Relaxed structures from a DFT study of these cases:
- the reaction Hf(C2H5)3* + Cl* + C2H6(g) → Hf(C2H5)4* + HCl(g) at a top Hf atom (originally bonded to 4 O and 3 Cl) on chlorinated monoclinic HfO2(-111), with 9.2 Cl per nm²
- the reaction Hf(C2H5)4* → Hf vacancy + Hf(C2H5)4(g) at a top Hf atom (originally bonded to 4 O and 3 Cl) on chlorinated monoclinic HfO2(-111), with 9.2 Cl per nm²
- the reaction Hf* + 4 Cl* → Hf vacancy + HfCl4(g) at a top Hf atom (originally bonded to 4 O and 3 Cl) on chlorinated monoclinic HfO2(-111), with 9.2 Cl per nm²
- the reaction Hf* + 4 Cl* + 4 C2H6(g) → Hf vacancy + Hf(C2H5)4(g) + 4 HCl(g) at a top Hf atom (originally bonded to 4 O and 3 Cl) on chlorinated monoclinic HfO2(-111), with 9.2 Cl per nm²
- a top Hf atom (originally bonded to 4 O and 3 Cl) carrying 3 C2H5 (the surface has 3 Cl fewer) on chlorinated monoclinic HfO2(-111), with 9.2 Cl per nm²
- a top Hf atom (originally bonded to 4 O and 3 Cl) carrying 4 C2H5 (the surface has 4 Cl fewer) on chlorinated monoclinic HfO2(-111), with 9.2 Cl per nm²

They can include metastable forms and reference structures, such as a clean host or a free molecule. Learned potentials proposed many of the starting structures, and made any amorphous part.

A slab (C8Cl20H20Hf36O60), relaxed in r2SCAN+rVV10 with the first 42 atoms held:
144
Lattice="11.8704 0 0 -4.9449 11.0328 0 0 0 30" pbc="T T F"
Cl 4.511 2.11 6
Cl -1.092 5.788 6.001
Cl 5.171 9.465 6
Cl -0.351 2.509 6.469
Cl 5.913 6.187 6.468
Cl 0.31 9.863 6.469
Cl 7.944 3.608 6.684
Cl 2.34 7.286 6.684
Cl -3.265 10.963 6.684
Cl 7.888 0.628 6.99
Cl 2.283 4.305 6.99
Cl -3.322 7.982 6.99
O 10.39 0.469 8.192
Hf 9.594 2.335 8.177
O 4.785 4.146 8.191
Hf 3.989 6.012 8.177
O -0.821 7.824 8.192
Hf -1.616 9.69 8.177
Hf 3.752 2.41 8.281
Hf -1.853 6.087 8.281
Hf 4.413 9.765 8.281
O 4.139 0.48 8.472
O -1.466 4.158 8.473
O 4.799 7.835 8.473
Hf 6.124 0.074 8.667
Hf 0.519 3.752 8.666
Hf 6.784 7.429 8.666
O 1.78 2.051 8.759
O 8.045 5.729 8.76
O 2.44 9.406 8.759
Hf 0.452 0.42 8.874
Hf 6.717 4.098 8.874
Hf 1.112 7.775 8.874
O 5.896 2.092 9.122
O 0.29 5.77 9.121
O 6.556 9.447 9.121
O -0.585 2.196 9.509
O 5.681 5.873 9.509
O 0.076 9.551 9.509
O 8.383 2.891 9.671
O 2.777 6.569 9.671
O -2.828 10.246 9.671
O 3.759 2.909 10.405
O -1.853 6.577 10.356
O 4.435 10.287 10.373
O 1.026 3.839 10.736
O 7.269 7.542 10.731
O 6.615 0.232 10.772
O 0.231 0.279 10.992
O 6.493 3.97 10.964
O 0.878 7.644 11
Hf -0.11 5.679 11.228
Hf 6.098 9.351 11.242
Hf 5.419 2.075 11.313
O 4.196 0.4 11.481
O -1.374 4.079 11.501
O 4.853 7.759 11.48
Hf -0.253 2.287 11.633
Hf 5.949 5.964 11.648
Hf 0.388 9.666 11.641
Hf 8.546 3.518 11.655
Hf -2.671 10.81 11.676
O 4.025 5.363 11.825
Hf 2.907 7.164 11.766
O -1.547 9.018 11.847
Hf 8.384 0.11 11.914
O 9.674 1.711 11.874
Hf -2.835 7.401 11.904
Hf 2.821 3.754 12.015
O 1.793 1.784 12.314
O 8.021 5.472 12.291
O 2.422 9.219 12.273
O 7.28 2.065 12.542
O 1.589 5.567 12.496
O -3.998 9.245 12.512
O -1.149 6.513 12.781
O 4.535 2.896 12.911
O 5.132 10.146 12.852
O 5.998 6.239 13.633
O -0.146 2.673 13.668
O 0.478 10.19 13.686
O 3.093 7.262 13.816
O -2.337 10.857 13.784
O 7.985 0.096 13.973
O 8.949 3.805 13.981
O 2.417 3.699 14.137
O -3.229 7.277 14.059
Hf 1.583 1.618 14.409
Hf 7.533 5.469 14.435
Hf 2.243 9.063 14.44
O 0.239 0.043 14.571
Hf 7.827 2.075 14.594
O 0.817 7.517 14.584
Hf -3.507 9.321 14.581
O 6.464 3.73 14.737
Hf 1.98 5.72 14.669
Hf -1.046 6.934 14.688
Hf 5.113 10.597 14.769
O -0.081 5.086 14.877
O 9.773 1.521 14.989
O 3.501 1.612 15.146
Hf 4.427 3.446 15.103
O -1.575 8.852 15.069
Hf -1.23 3.457 15.161
Hf -0.712 10.714 15.197
O 3.766 5.258 15.612
O 3.789 9.374 15.569
Cl 6.487 8.668 15.992
Cl 6.135 1.233 16.154
Cl -2.429 5.841 16.438
H 6.245 6.318 16.35
Cl 0.562 2.521 16.644
Cl 0.832 9.394 16.729
H 6.589 4.624 16.901
Cl -2.726 10.619 16.866
Cl 8.728 2.967 16.986
C 6.272 5.62 17.208
Cl 1.522 6.046 17.179
H 4.054 8.182 17.285
H 3.891 2.011 17.38
C 4.15 3.068 17.456
H 3.169 3.449 17.82
Hf 4.038 5.597 17.753
H 7.503 7.114 18.248
H 6.128 2.734 18.303
C 4.188 7.729 18.28
C 7.093 6.113 18.403
H 5.227 7.963 18.544
C 5.168 3.155 18.604
H 7.921 5.443 18.639
H 5.426 4.166 18.955
H 2.203 8.187 19.077
H 3.337 9.521 19.218
H 6.488 6.187 19.317
C 3.251 8.43 19.266
H 1.367 3.96 19.418
H 4.82 2.638 19.5
C 3.174 5.116 19.779
H 2.626 6.053 19.949
H 2.711 2.98 19.98
C 2.23 3.955 20.092
H 3.468 8.131 20.294
H 3.99 5.142 20.519
H 1.834 3.996 21.112

A slab (C8Cl20H20Hf36O60), relaxed in r2SCAN+rVV10 with the first 42 atoms held:
144
Lattice="11.8704 0 0 -4.9449 11.0328 0 0 0 30" pbc="T T F"
Cl 4.511 2.11 6
Cl -1.092 5.788 6.001
Cl 5.171 9.465 6
Cl -0.351 2.509 6.469
Cl 5.913 6.187 6.468
Cl 0.31 9.863 6.469
Cl 7.944 3.608 6.684
Cl 2.34 7.286 6.684
Cl -3.265 10.963 6.684
Cl 7.888 0.628 6.99
Cl 2.283 4.305 6.99
Cl -3.322 7.982 6.99
O 10.39 0.469 8.192
Hf 9.594 2.335 8.177
O 4.785 4.146 8.191
Hf 3.989 6.012 8.177
O -0.821 7.824 8.192
Hf -1.616 9.69 8.177
Hf 3.752 2.41 8.281
Hf -1.853 6.087 8.281
Hf 4.413 9.765 8.281
O 4.139 0.48 8.472
O -1.466 4.158 8.473
O 4.799 7.835 8.473
Hf 6.124 0.074 8.667
Hf 0.519 3.752 8.666
Hf 6.784 7.429 8.666
O 1.78 2.051 8.759
O 8.045 5.729 8.76
O 2.44 9.406 8.759
Hf 0.452 0.42 8.874
Hf 6.717 4.098 8.874
Hf 1.112 7.775 8.874
O 5.896 2.092 9.122
O 0.29 5.77 9.121
O 6.556 9.447 9.121
O -0.585 2.196 9.509
O 5.681 5.873 9.509
O 0.076 9.551 9.509
O 8.383 2.891 9.671
O 2.777 6.569 9.671
O -2.828 10.246 9.671
O 3.763 2.903 10.409
O -1.851 6.579 10.352
O 4.435 10.281 10.373
O 1.026 3.838 10.733
O 7.267 7.542 10.733
O 6.615 0.234 10.768
O 0.229 0.279 10.989
O 6.49 3.965 10.964
O 0.878 7.647 10.999
Hf -0.116 5.683 11.228
Hf 6.099 9.35 11.244
Hf 5.431 2.069 11.301
O 4.202 0.408 11.49
O -1.372 4.074 11.497
O 4.853 7.756 11.49
Hf -0.257 2.281 11.635
Hf 5.945 5.961 11.645
Hf 8.548 3.513 11.658
Hf 0.388 9.668 11.653
Hf -2.671 10.816 11.678
O 4.017 5.358 11.816
Hf 2.903 7.167 11.774
O -1.543 9.024 11.848
Hf 8.385 0.103 11.916
O 9.673 1.706 11.874
Hf -2.831 7.41 11.9
Hf 2.794 3.763 11.992
O 1.792 1.784 12.31
O 8.022 5.469 12.281
O 2.415 9.219 12.28
O 7.276 2.056 12.541
O 1.586 5.57 12.49
O -3.989 9.26 12.504
O -1.152 6.508 12.778
O 4.541 2.915 12.922
O 5.133 10.142 12.851
O 5.983 6.179 13.631
O -0.147 2.655 13.67
O 0.472 10.204 13.7
O 3.095 7.263 13.823
O -2.331 10.884 13.794
O 7.998 0.083 13.97
O 8.962 3.799 13.963
O -3.224 7.277 14.026
O 2.398 3.686 14.099
Hf 1.579 1.613 14.419
Hf 7.555 5.462 14.41
O 0.807 7.517 14.546
Hf 2.231 9.064 14.46
O 0.232 0.034 14.592
Hf 7.841 2.063 14.601
Hf -3.51 9.322 14.58
O 6.483 3.717 14.737
Hf 1.986 5.719 14.673
Hf -1.051 6.932 14.691
Hf 5.101 10.571 14.776
O -0.096 5.082 14.892
O 9.783 1.502 14.995
Hf 4.431 3.436 14.972
O -1.573 8.855 15.043
O 3.501 1.633 15.235
Hf -1.228 3.443 15.165
Hf -0.715 10.715 15.226
O 3.763 5.209 15.591
O 3.762 9.375 15.608
Cl 6.416 8.508 15.796
Cl 6.178 1.184 16.149
Cl -2.5 5.911 16.449
Cl 0.583 2.535 16.644
H 6.578 5.26 16.646
Cl 0.786 9.37 16.749
Cl -2.784 10.563 16.849
Cl 8.722 3.004 16.941
H 5.282 3.454 16.961
H 3.452 3.217 17.079
Cl 1.504 6.163 17.135
H 6.596 6.813 17.506
C 4.397 3.404 17.632
C 6.256 5.782 17.589
Hf 3.981 5.699 17.819
H 4.386 8.343 17.751
H 4.338 1.279 18.23
C 4.605 2.272 18.619
C 4.274 7.737 18.669
C 6.937 5.149 18.799
H 8.026 5.273 18.822
H 5.646 2.217 18.941
H 6.733 4.082 18.884
H 3.252 7.964 19.023
H 2.047 3.252 19.208
H 6.313 8.036 19.367
H 4 2.432 19.511
H 1.055 4.643 19.591
H 6.556 5.621 19.71
C 5.285 8.182 19.716
C 3.182 5.042 19.802
C 1.967 4.113 19.878
H 5.194 9.239 19.992
H 4.048 4.572 20.294
H 2.974 5.945 20.39
H 5.178 7.604 20.639
H 1.796 3.713 20.884

A slab (C8Cl20H20Hf36O60), relaxed in r2SCAN+rVV10 with the first 42 atoms held:
144
Lattice="11.8704 0 0 -4.9449 11.0328 0 0 0 30" pbc="T T F"
Cl 4.511 2.11 6
Cl -1.092 5.788 6.001
Cl 5.171 9.465 6
Cl -0.351 2.509 6.469
Cl 5.913 6.187 6.468
Cl 0.31 9.863 6.469
Cl 7.944 3.608 6.684
Cl 2.34 7.286 6.684
Cl -3.265 10.963 6.684
Cl 7.888 0.628 6.99
Cl 2.283 4.305 6.99
Cl -3.322 7.982 6.99
O 10.39 0.469 8.192
Hf 9.594 2.335 8.177
O 4.785 4.146 8.191
Hf 3.989 6.012 8.177
O -0.821 7.824 8.192
Hf -1.616 9.69 8.177
Hf 3.752 2.41 8.281
Hf -1.853 6.087 8.281
Hf 4.413 9.765 8.281
O 4.139 0.48 8.472
O -1.466 4.158 8.473
O 4.799 7.835 8.473
Hf 6.124 0.074 8.667
Hf 0.519 3.752 8.666
Hf 6.784 7.429 8.666
O 1.78 2.051 8.759
O 8.045 5.729 8.76
O 2.44 9.406 8.759
Hf 0.452 0.42 8.874
Hf 6.717 4.098 8.874
Hf 1.112 7.775 8.874
O 5.896 2.092 9.122
O 0.29 5.77 9.121
O 6.556 9.447 9.121
O -0.585 2.196 9.509
O 5.681 5.873 9.509
O 0.076 9.551 9.509
O 8.383 2.891 9.671
O 2.777 6.569 9.671
O -2.828 10.246 9.671
O 3.763 2.902 10.411
O -1.85 6.576 10.351
O 4.434 10.281 10.374
O 1.026 3.838 10.734
O 7.266 7.541 10.733
O 6.615 0.234 10.769
O 0.229 0.281 10.989
O 6.489 3.963 10.963
O 0.878 7.647 10.999
Hf -0.116 5.682 11.228
Hf 6.098 9.35 11.244
Hf 5.43 2.07 11.303
O 4.203 0.409 11.494
O -1.371 4.072 11.499
O 4.853 7.756 11.495
Hf -0.256 2.28 11.635
Hf 5.944 5.959 11.643
Hf 8.549 3.512 11.658
Hf 0.389 9.668 11.653
Hf -2.671 10.817 11.677
O 4.013 5.359 11.811
Hf 2.902 7.167 11.774
O -1.542 9.025 11.849
Hf 8.386 0.102 11.918
O 9.673 1.706 11.876
Hf -2.83 7.411 11.896
Hf 2.793 3.764 11.994
O 1.792 1.784 12.313
O 8.022 5.468 12.28
O 2.415 9.219 12.282
O 7.276 2.057 12.546
O 1.584 5.569 12.492
O -3.989 9.264 12.5
O -1.152 6.505 12.776
O 4.544 2.924 12.924
O 5.133 10.143 12.852
O 5.972 6.154 13.629
O -0.146 2.65 13.674
O 0.473 10.206 13.702
O 3.093 7.263 13.824
O -2.333 10.885 13.794
O 8 0.079 13.973
O 8.964 3.798 13.966
O -3.222 7.277 14.012
O 2.397 3.688 14.101
Hf 1.581 1.61 14.423
Hf 7.555 5.461 14.407
O 0.8 7.52 14.536
Hf 2.226 9.063 14.461
O 0.229 0.03 14.604
Hf 7.842 2.062 14.605
Hf -3.514 9.32 14.577
Hf 1.983 5.721 14.673
Hf -1.059 6.932 14.69
O 6.485 3.716 14.754
Hf 5.096 10.563 14.78
O -0.108 5.084 14.906
O 9.781 1.496 15.005
Hf 4.431 3.446 14.975
O -1.576 8.856 15.039
O 3.51 1.635 15.231
Hf -1.227 3.435 15.167
Hf -0.716 10.715 15.226
O 3.75 5.212 15.604
O 3.753 9.37 15.619
Cl 6.398 8.456 15.728
Cl 6.195 1.177 16.16
Cl -2.545 5.95 16.451
Cl 0.595 2.541 16.649
H 6.5 5.276 16.678
Cl 0.772 9.37 16.753
Cl -2.795 10.557 16.844
Cl 8.736 3.022 16.944
H 3.44 3.221 17.036
H 5.279 3.419 16.988
Cl 1.491 6.205 17.123
C 4.368 3.382 17.626
C 6.19 5.78 17.634
H 6.508 6.819 17.55
Hf 3.915 5.656 17.872
H 4.65 9.236 17.959
H 4.381 1.233 18.133
C 4.488 2.224 18.594
H 6.077 8.538 18.724
C 6.906 5.15 18.825
H 7.996 5.269 18.815
H 6.702 4.082 18.918
C 5.012 8.745 18.866
H 5.452 2.236 19.107
C 4.222 7.471 19.158
H 2.327 3.935 19.298
H 3.167 7.745 19.342
H 3.712 2.298 19.356
C 2.901 4.795 19.679
H 6.553 5.626 19.746
H 4.942 9.477 19.679
H 1.2 6.139 19.995
H 4.553 7.054 20.122
H 3.696 4.347 20.295
C 1.983 5.634 20.571
H 2.537 6.413 21.098
H 1.476 5.028 21.33

A slab (C8Cl20H20Hf36O60), relaxed in r2SCAN+rVV10 with the first 42 atoms held:
144
Lattice="11.8704 0 0 -4.9449 11.0328 0 0 0 30" pbc="T T F"
Cl 4.511 2.11 6
Cl -1.092 5.788 6.001
Cl 5.171 9.465 6
Cl -0.351 2.509 6.469
Cl 5.913 6.187 6.468
Cl 0.31 9.863 6.469
Cl 7.944 3.608 6.684
Cl 2.34 7.286 6.684
Cl -3.265 10.963 6.684
Cl 7.888 0.628 6.99
Cl 2.283 4.305 6.99
Cl -3.322 7.982 6.99
O 10.39 0.469 8.192
Hf 9.594 2.335 8.177
O 4.785 4.146 8.191
Hf 3.989 6.012 8.177
O -0.821 7.824 8.192
Hf -1.616 9.69 8.177
Hf 3.752 2.41 8.281
Hf -1.853 6.087 8.281
Hf 4.413 9.765 8.281
O 4.139 0.48 8.472
O -1.466 4.158 8.473
O 4.799 7.835 8.473
Hf 6.124 0.074 8.667
Hf 0.519 3.752 8.666
Hf 6.784 7.429 8.666
O 1.78 2.051 8.759
O 8.045 5.729 8.76
O 2.44 9.406 8.759
Hf 0.452 0.42 8.874
Hf 6.717 4.098 8.874
Hf 1.112 7.775 8.874
O 5.896 2.092 9.122
O 0.29 5.77 9.121
O 6.556 9.447 9.121
O -0.585 2.196 9.509
O 5.681 5.873 9.509
O 0.076 9.551 9.509
O 8.383 2.891 9.671
O 2.777 6.569 9.671
O -2.828 10.246 9.671
O 3.759 2.9 10.415
O -1.841 6.565 10.36
O 4.43 10.289 10.379
O 1.028 3.835 10.738
O 7.273 7.544 10.732
O 6.613 0.244 10.771
O 0.224 0.275 10.986
O 6.492 3.962 10.964
O 0.878 7.647 10.999
Hf -0.116 5.679 11.235
Hf 6.096 9.352 11.248
Hf 5.424 2.075 11.308
O 4.2 0.409 11.507
O -1.368 4.069 11.509
O 4.845 7.761 11.461
Hf -0.253 2.274 11.633
Hf 5.937 5.965 11.633
Hf 0.388 9.676 11.648
Hf 8.554 3.495 11.656
Hf -2.678 10.809 11.682
O 4.01 5.365 11.812
Hf 2.902 7.176 11.755
O -1.542 9.022 11.834
Hf 8.378 0.098 11.933
O 9.673 1.697 11.871
Hf -2.817 7.419 11.895
Hf 2.799 3.755 12.015
O 1.788 1.766 12.31
O 8.044 5.456 12.263
O 2.404 9.235 12.272
O 1.583 5.562 12.502
O -3.996 9.261 12.506
O 7.275 2.06 12.566
O -1.11 6.523 12.81
O 4.548 2.933 12.927
O 5.117 10.131 12.865
O 6.029 6.264 13.591
O -0.166 2.622 13.674
O 0.457 10.17 13.712
O 3.05 7.299 13.784
O -2.344 10.846 13.799
O 7.969 0.08 13.999
O 8.976 3.776 13.967
O -3.198 7.296 13.986
O 2.332 3.63 14.109
Hf 7.583 5.476 14.338
Hf 1.588 1.594 14.425
Hf 2.218 9.055 14.469
Hf 7.827 2.072 14.627
Hf 2.015 5.699 14.64
Hf -3.516 9.305 14.601
O -4.727 11.031 14.618
Hf -1.065 6.916 14.744
O 0.818 7.479 14.718
O 6.504 3.779 14.777
Hf 5.093 10.544 14.795
O 9.75 1.468 15.04
Hf 4.447 3.454 15.003
O -0.141 5.079 15.039
O -1.572 8.844 15.099
O 3.5 1.604 15.179
Hf -1.22 3.393 15.17
Hf -0.722 10.715 15.236
O 3.855 5.259 15.261
O 3.761 9.337 15.616
Cl 6.438 8.469 15.879
Cl 6.111 1.316 16.208
Cl 9.091 6.05 16.446
Cl 0.566 2.481 16.666
H 2.453 6.787 16.684
H 2.04 4.965 16.802
Cl 0.864 9.457 16.771
Cl -2.766 10.583 16.87
Cl 8.775 3.064 16.973
H 6.179 5.423 17.088
H -0.092 6.773 17.143
C 1.964 5.97 17.238
Cl 4.025 3.307 17.553
C 0.621 6.298 17.839
C 5.981 5.853 18.084
H 6.31 6.896 18.052
H 0.139 5.394 18.216
H 3.685 8.523 18.233
Hf 3.832 5.782 18.632
H 0.702 7.004 18.668
H 7.843 5.168 19.045
H 6.509 4.032 19.179
C 6.757 5.097 19.169
C 3.67 7.92 19.154
H 2.662 8.072 19.576
H 1.778 3.77 19.719
H 5.729 8.387 19.721
C 4.721 8.445 20.141
H 6.533 5.491 20.167
H 4.553 9.489 20.423
H 1.311 5.258 20.542
C 2.002 4.41 20.581
C 3.466 4.874 20.59
H 4.139 4.022 20.746
H 4.733 7.867 21.07
H 3.644 5.571 21.418
H 1.733 3.828 21.469

A slab (C8Cl20H20Hf36O60), relaxed in r2SCAN+rVV10 with the first 42 atoms held:
144
Lattice="11.8704 0 0 -4.9449 11.0328 0 0 0 30" pbc="T T F"
Cl 4.511 2.11 6
Cl -1.092 5.788 6.001
Cl 5.171 9.465 6
Cl -0.351 2.509 6.469
Cl 5.913 6.187 6.468
Cl 0.31 9.863 6.469
Cl 7.944 3.608 6.684
Cl 2.34 7.286 6.684
Cl -3.265 10.963 6.684
Cl 7.888 0.628 6.99
Cl 2.283 4.305 6.99
Cl -3.322 7.982 6.99
O 10.39 0.469 8.192
Hf 9.594 2.335 8.177
O 4.785 4.146 8.191
Hf 3.989 6.012 8.177
O -0.821 7.824 8.192
Hf -1.616 9.69 8.177
Hf 3.752 2.41 8.281
Hf -1.853 6.087 8.281
Hf 4.413 9.765 8.281
O 4.139 0.48 8.472
O -1.466 4.158 8.473
O 4.799 7.835 8.473
Hf 6.124 0.074 8.667
Hf 0.519 3.752 8.666
Hf 6.784 7.429 8.666
O 1.78 2.051 8.759
O 8.045 5.729 8.76
O 2.44 9.406 8.759
Hf 0.452 0.42 8.874
Hf 6.717 4.098 8.874
Hf 1.112 7.775 8.874
O 5.896 2.092 9.122
O 0.29 5.77 9.121
O 6.556 9.447 9.121
O -0.585 2.196 9.509
O 5.681 5.873 9.509
O 0.076 9.551 9.509
O 8.383 2.891 9.671
O 2.777 6.569 9.671
O -2.828 10.246 9.671
O 3.769 2.909 10.365
O -1.869 6.608 10.393
O 4.442 10.279 10.42
O 6.64 0.195 10.748
O 1 3.861 10.732
O 7.276 7.55 10.766
O 0.23 0.284 10.997
O 6.492 3.964 10.968
O 0.887 7.656 10.998
Hf 5.473 1.998 11.23
Hf -0.201 5.718 11.278
Hf 6.097 9.382 11.322
O 4.841 7.751 11.419
O 4.209 0.415 11.474
O -1.421 4.082 11.477
Hf 5.961 5.976 11.544
Hf -0.277 2.299 11.63
Hf 8.527 3.454 11.674
Hf 2.905 7.186 11.73
Hf 0.406 9.668 11.654
Hf -2.678 10.837 11.685
O 9.669 1.681 11.846
O 4.049 5.362 11.835
O -1.539 9.061 11.825
Hf 2.779 3.763 11.914
Hf 8.43 0.051 12.021
Hf -2.772 7.46 12.005
O 1.761 1.834 12.295
O 7.96 5.507 12.319
O 2.448 9.198 12.302
O 7.237 1.946 12.514
O 1.571 5.584 12.474
O -3.949 9.296 12.555
O 4.515 2.847 12.805
O -1.128 6.534 12.893
O 5.157 10.129 12.961
O -0.178 2.765 13.648
O 0.512 10.125 13.648
O 8.878 3.597 13.778
O 3.049 7.243 13.787
O -2.334 11.016 13.792
O 2.515 3.749 14.027
Cl 5.773 6.671 13.977
O 8.022 0.011 14.144
O -3.222 7.346 14.146
Hf 1.494 1.693 14.426
Hf 7.872 5.353 14.376
Hf 1.887 5.712 14.534
Hf 2.224 9.026 14.489
Hf 7.642 2.02 14.643
O 6.47 3.902 14.623
O 0.223 0.082 14.654
Hf 4.546 3.177 14.743
Hf -3.431 9.389 14.659
O 0.873 7.513 14.897
O -1.472 8.972 14.924
O 0.059 5.106 15.011
O 5.719 1.491 15.051
O 9.69 1.6 15.081
Hf -1.342 3.548 15.144
Hf -1.109 6.961 15.071
Hf 5.11 10.674 15.074
Hf -0.653 10.927 15.141
O 3.3 1.746 15.412
O -2.366 5.309 15.476
O 3.821 9.156 15.718
Cl 3.787 5.105 16.207
Cl 6.698 8.559 16.185
Cl 0.511 2.663 16.638
Cl 1.031 10.035 16.697
H 11.093 0.617 16.822
Cl 8.211 3.107 16.886
Cl -2.602 10.569 16.878
H 1.831 7.392 17.135
C 10.321 0.081 17.398
Cl -1.226 7.188 17.446
H 9.616 0.874 17.663
Hf 4.165 9.012 17.873
H 3.128 6.602 18.004
C 2.494 7.496 18.006
H 5.425 6.641 18.21
H 7.041 10.103 18.401
C 6.16 10.692 18.646
H 7.575 7.89 18.783
C 5.426 7.488 18.917
H 7.764 1.257 18.99
H 11.431 0.534 19.215
H 1.079 6.476 19.337
C 1.634 7.417 19.272
H 0.894 8.219 19.305
H 2.092 9.926 19.326
H 5.578 10.108 19.379
C 6.82 7.622 19.527
C 3.146 10.193 19.452
H 4.72 7.173 19.704
C 8.177 0.644 19.794
H 9.202 0.983 19.96
H 7.157 6.69 19.991
H 2.243 7.5 20.176
H 6.851 8.391 20.303
H 3.467 9.594 20.327
H 7.614 0.89 20.7

A slab (C8Cl20H20Hf36O60), relaxed in r2SCAN+rVV10 with the first 42 atoms held:
144
Lattice="11.8704 0 0 -4.9449 11.0328 0 0 0 30" pbc="T T F"
Cl 4.511 2.11 6
Cl -1.092 5.788 6.001
Cl 5.171 9.465 6
Cl -0.351 2.509 6.469
Cl 5.913 6.187 6.468
Cl 0.31 9.863 6.469
Cl 7.944 3.608 6.684
Cl 2.34 7.286 6.684
Cl -3.265 10.963 6.684
Cl 7.888 0.628 6.99
Cl 2.283 4.305 6.99
Cl -3.322 7.982 6.99
O 10.39 0.469 8.192
Hf 9.594 2.335 8.177
O 4.785 4.146 8.191
Hf 3.989 6.012 8.177
O -0.821 7.824 8.192
Hf -1.616 9.69 8.177
Hf 3.752 2.41 8.281
Hf -1.853 6.087 8.281
Hf 4.413 9.765 8.281
O 4.139 0.48 8.472
O -1.466 4.158 8.473
O 4.799 7.835 8.473
Hf 6.124 0.074 8.667
Hf 0.519 3.752 8.666
Hf 6.784 7.429 8.666
O 1.78 2.051 8.759
O 8.045 5.729 8.76
O 2.44 9.406 8.759
Hf 0.452 0.42 8.874
Hf 6.717 4.098 8.874
Hf 1.112 7.775 8.874
O 5.896 2.092 9.122
O 0.29 5.77 9.121
O 6.556 9.447 9.121
O -0.585 2.196 9.509
O 5.681 5.873 9.509
O 0.076 9.551 9.509
O 8.383 2.891 9.671
O 2.777 6.569 9.671
O -2.828 10.246 9.671
O 3.77 2.92 10.368
O -1.875 6.586 10.416
O 4.446 10.284 10.376
O 6.619 0.202 10.736
O 1 3.854 10.727
O 7.289 7.547 10.752
O 0.233 0.277 10.995
O 6.492 3.982 10.968
O 0.876 7.644 10.994
Hf 5.462 2.008 11.234
Hf -0.175 5.701 11.249
Hf 6.114 9.369 11.263
O 4.845 7.758 11.389
O 4.204 0.403 11.476
O -1.413 4.094 11.511
Hf -0.283 2.294 11.635
Hf 5.971 5.972 11.573
Hf 8.51 3.508 11.722
Hf 2.913 7.195 11.716
Hf 0.388 9.654 11.658
Hf -2.677 10.814 11.699
O -1.552 9.031 11.838
Hf 8.387 0.094 11.932
O 9.663 1.702 11.855
Hf 2.786 3.759 11.925
O 4.062 5.36 11.867
Hf -2.821 7.427 12.02
O 1.776 1.817 12.298
O 2.445 9.207 12.255
O 7.936 5.525 12.395
O 7.225 1.985 12.476
O 1.576 5.565 12.461
O -3.958 9.267 12.56
O 4.507 2.827 12.826
O -1.076 6.564 12.904
O 5.153 10.16 12.861
O -0.164 2.758 13.648
O 0.482 10.08 13.662
O 8.866 3.593 13.845
O 3.024 7.245 13.754
O -2.28 10.962 13.816
O 7.988 0.056 13.994
O 2.534 3.734 14.04
Cl 5.803 6.798 13.967
O -3.19 7.35 14.183
Hf 1.522 1.682 14.419
O 0.271 0.095 14.523
Hf 1.92 5.697 14.531
Hf 2.246 9.037 14.475
Hf 7.652 1.996 14.631
O 6.452 3.864 14.601
Hf 7.814 5.381 14.631
Hf -3.412 9.386 14.692
Hf 4.546 3.17 14.774
Hf 5.127 10.617 14.805
Hf -1.063 6.905 14.901
O 0.108 5.061 15.025
O 0.919 7.466 15.026
O 5.727 1.467 15.07
O 9.722 1.513 15.095
O -1.449 8.908 15.072
Hf -1.327 3.49 15.151
Hf -0.624 10.901 15.187
O 3.313 1.721 15.431
O -2.246 5.316 15.491
O 3.853 9.275 15.52
Cl 3.703 5.158 16.26
Cl 6.569 9.021 16.258
Cl 0.444 2.505 16.656
Cl 1.101 9.978 16.725
Cl 8.301 2.942 16.894
Cl 7.067 5.998 16.89
Cl -2.566 10.57 16.932
H -2.212 7.366 17.052
H -0.459 6.862 17.168
C -1.406 7.041 17.732
H -1.905 4.946 17.947
H 5.777 3.659 18.038
H -1.179 7.93 18.326
H 5.17 7.422 18.429
C -1.84 5.85 18.566
H 7.41 8.548 18.898
C 5.567 3.838 19.098
H 4.874 4.683 19.143
H -1.083 5.644 19.335
C 5.425 7.815 19.416
H 5.033 2.961 19.481
H 4.949 8.798 19.501
C 6.942 7.869 19.628
Hf 8.058 5.973 19.652
H 7.556 3.275 19.755
C 6.863 4.125 19.855
H 4.942 7.167 20.155
H 7.164 8.31 20.613
H 6.647 4.18 20.939
H -1.121 7.15 21.248
H -2.46 8.217 21.644
C 8.885 6.093 21.687
H 9.368 5.137 21.937
C -2.003 7.253 21.887
H 8.044 6.187 22.389
H -1.638 7.329 22.917
